Relaxed structures: La2GeMoO8

In La2GeMoO8, one Ge atom in 5 was replaced by Al or In. All runs used one cell of 60 atoms, in which the atoms and the lattice relaxed.

La2GeMoO8 (I-4), relaxed in r2SCAN:
{"group": "I-4", "cell": {"a": 5.292, "c": 11.702}, "sites": [["Ge", "2b", 0, 0, 0.5], ["La", "2a", 0, 0, 0], ["La", "2c", 0, 0.5, 0.25], ["Mo", "2d", 0, 0.5, 0.75], ["O", "8g", 0.14, 0.7489, 0.8292], ["O", "8g", 0.1505, 0.2375, 0.4162]]}

La2GeMoO8 (I-4), relaxed in r2SCAN+rVV10:
{"group": "I-4", "cell": {"a": 5.276, "c": 11.647}, "sites": [["Ge", "2b", 0, 0, 0.5], ["La", "2a", 0, 0, 0], ["La", "2c", 0, 0.5, 0.25], ["Mo", "2d", 0, 0.5, 0.75], ["O", "8g", 0.1414, 0.7488, 0.8297], ["O", "8g", 0.1519, 0.2369, 0.4157]]}

Al substituting for Ge in La2GeMoO8 (I-4), 1 in 5, spin-polarized, relaxed in r2SCAN:
{"group": "I-4", "cell": {"a": 11.834, "c": 11.71}, "sites": [["Al", "2c", 0, 0.5, 0.25], ["Ge", "8g", 0.1, 0.2006, 0.7511], ["La", "2a", 0, 0, 0], ["La", "2d", 0, 0.5, 0.75], ["La", "8g", 0.0997, 0.7001, 0.4997], ["La", "8g", 0.1001, 0.2034, 0.2506], ["Mo", "2b", 0, 0, 0.5], ["Mo", "8g", 0.1001, 0.701, 0.9949], ["O", "8g", 0.0076, 0.3723, 0.9195], ["O", "8g", 0.0084, 0.8622, 0.8361], ["O", "8g", 0.029, 0.8036, 0.0785], ["O", "8g", 0.0375, 0.3082, 0.6653], ["O", "8g", 0.0725, 0.8947, 0.579], ["O", "8g", 0.0729, 0.3934, 0.1704], ["O", "8g", 0.092, 0.8362, 0.3323], ["O", "8g", 0.0962, 0.3311, 0.423], ["O", "8g", 0.2077, 0.2663, 0.834], ["O", "8g", 0.2078, 0.7731, 0.9189]]}

Al substituting for Ge in La2GeMoO8 (I-4), 1 in 5, spin-polarized, relaxed in PBEsol:
{"group": "I-4", "cell": {"a": 11.774, "c": 11.598}, "sites": [["Al", "2c", 0, 0.5, 0.25], ["Ge", "8g", 0.0999, 0.2011, 0.7514], ["La", "2a", 0, 0, 0], ["La", "2d", 0, 0.5, 0.75], ["La", "8g", 0.0991, 0.7001, 0.4993], ["La", "8g", 0.1001, 0.2048, 0.2506], ["Mo", "2b", 0, 0, 0.5], ["Mo", "8g", 0.0999, 0.7016, 0.9932], ["O", "8g", 0.0098, 0.3716, 0.918], ["O", "8g", 0.0106, 0.8605, 0.838], ["O", "8g", 0.0301, 0.805, 0.0791], ["O", "8g", 0.0388, 0.3102, 0.6635], ["O", "8g", 0.0721, 0.8934, 0.5799], ["O", "8g", 0.0743, 0.3925, 0.1696], ["O", "8g", 0.0903, 0.8371, 0.3327], ["O", "8g", 0.0959, 0.3328, 0.4225], ["O", "8g", 0.2092, 0.2669, 0.835], ["O", "8g", 0.2102, 0.7729, 0.9175]]}

Al substituting for Ge in La2GeMoO8 (I-4), 1 in 5, spin-polarized, relaxed in r2SCAN+rVV10:
{"group": "I-4", "cell": {"a": 11.798, "c": 11.657}, "sites": [["Al", "2c", 0, 0.5, 0.25], ["Ge", "8g", 0.1, 0.2007, 0.751], ["La", "2a", 0, 0, 0], ["La", "2d", 0, 0.5, 0.75], ["La", "8g", 0.0995, 0.7002, 0.4997], ["La", "8g", 0.1, 0.2034, 0.2506], ["Mo", "2b", 0, 0, 0.5], ["Mo", "8g", 0.1, 0.701, 0.9948], ["O", "8g", 0.0083, 0.372, 0.919], ["O", "8g", 0.0089, 0.8615, 0.8365], ["O", "8g", 0.0294, 0.8043, 0.0789], ["O", "8g", 0.0381, 0.3087, 0.6646], ["O", "8g", 0.0723, 0.8942, 0.5795], ["O", "8g", 0.0725, 0.3931, 0.1698], ["O", "8g", 0.0916, 0.8369, 0.3329], ["O", "8g", 0.0959, 0.3315, 0.4225], ["O", "8g", 0.208, 0.266, 0.8343], ["O", "8g", 0.2084, 0.7729, 0.9186]]}

In substituting for Ge in La2GeMoO8 (I-4), 1 in 5, spin-polarized, relaxed in r2SCAN:
{"group": "I-4", "cell": {"a": 11.879, "c": 11.748}, "sites": [["Ge", "8g", 0.1018, 0.2001, 0.7456], ["In", "2c", 0, 0.5, 0.25], ["La", "2a", 0, 0, 0], ["La", "2d", 0, 0.5, 0.75], ["La", "8g", 0.1023, 0.1951, 0.2457], ["La", "8g", 0.106, 0.7016, 0.5011], ["Mo", "2b", 0, 0, 0.5], ["Mo", "8g", 0.0889, 0.6936, 0.0177], ["O", "8g", 0.0036, 0.8713, 0.8256], ["O", "8g", 0.0057, 0.3699, 0.9203], ["O", "8g", 0.0261, 0.8163, 0.0799], ["O", "8g", 0.028, 0.3063, 0.6694], ["O", "8g", 0.0543, 0.3689, 0.1457], ["O", "8g", 0.0724, 0.896, 0.5795], ["O", "8g", 0.0849, 0.3339, 0.4095], ["O", "8g", 0.0947, 0.8306, 0.3369], ["O", "8g", 0.1937, 0.7604, 0.9328], ["O", "8g", 0.2094, 0.2627, 0.8294]]}

In substituting for Ge in La2GeMoO8 (I-4), 1 in 5, spin-polarized, relaxed in PBEsol:
{"group": "I-4", "cell": {"a": 11.812, "c": 11.646}, "sites": [["Ge", "8g", 0.1013, 0.1998, 0.7456], ["In", "2c", 0, 0.5, 0.25], ["La", "2a", 0, 0, 0], ["La", "2d", 0, 0.5, 0.75], ["La", "8g", 0.1018, 0.1947, 0.2456], ["La", "8g", 0.1062, 0.7014, 0.5014], ["Mo", "2b", 0, 0, 0.5], ["Mo", "8g", 0.0889, 0.6932, 0.0181], ["O", "8g", 0.0055, 0.8711, 0.8268], ["O", "8g", 0.0068, 0.369, 0.9189], ["O", "8g", 0.0273, 0.8176, 0.0812], ["O", "8g", 0.0276, 0.3078, 0.6683], ["O", "8g", 0.0525, 0.3678, 0.1443], ["O", "8g", 0.0714, 0.8943, 0.5805], ["O", "8g", 0.0831, 0.3337, 0.409], ["O", "8g", 0.0931, 0.8306, 0.338], ["O", "8g", 0.1951, 0.7601, 0.9324], ["O", "8g", 0.211, 0.2629, 0.8298]]}

In substituting for Ge in La2GeMoO8 (I-4), 1 in 5, spin-polarized, relaxed in r2SCAN+rVV10:
{"group": "I-4", "cell": {"a": 11.84, "c": 11.691}, "sites": [["Ge", "8g", 0.1018, 0.2, 0.7457], ["In", "2c", 0, 0.5, 0.25], ["La", "2a", 0, 0, 0], ["La", "2d", 0, 0.5, 0.75], ["La", "8g", 0.1022, 0.1952, 0.2456], ["La", "8g", 0.106, 0.7015, 0.5013], ["Mo", "2b", 0, 0, 0.5], ["Mo", "8g", 0.0893, 0.6936, 0.0175], ["O", "8g", 0.004, 0.871, 0.8263], ["O", "8g", 0.006, 0.3692, 0.9194], ["O", "8g", 0.027, 0.8167, 0.0804], ["O", "8g", 0.0283, 0.3065, 0.6689], ["O", "8g", 0.0533, 0.3688, 0.145], ["O", "8g", 0.072, 0.8953, 0.58], ["O", "8g", 0.0842, 0.3336, 0.4095], ["O", "8g", 0.094, 0.831, 0.3372], ["O", "8g", 0.1944, 0.7604, 0.9318], ["O", "8g", 0.2098, 0.2621, 0.83]]}
